Relaxed surfaces of AlNLi (P-3m1)

Miller indices refer to the conventional cell with roughly a = 3.2 Å, c = 6.6 Å. A slab's termination, or an adsorbate's site, needn't be the most stable one. Unless it was free, the lattice is the bulk crystal's, which may come from another functional.

A (0001) slab (4 Al, 4 Li and 4 N atoms), relaxed in r2SCAN with the first 6 atoms held:
12
Lattice="3.0707 0 0 -1.5353 2.6593 0 0 0 27.7938" pbc="T T F"
Al 0 0 11.428
N 0 1.773 12.299
Li 1.535 0.886 13.205
Li 0 1.773 14.588
N 1.535 0.886 15.495
Al 0 0 16.366
Li 0 1.773 7
N 1.535 0.886 7.968
Al 0 0 8.809
Al 0 0 18.985
N 0 1.773 19.826
Li 1.535 0.886 20.794
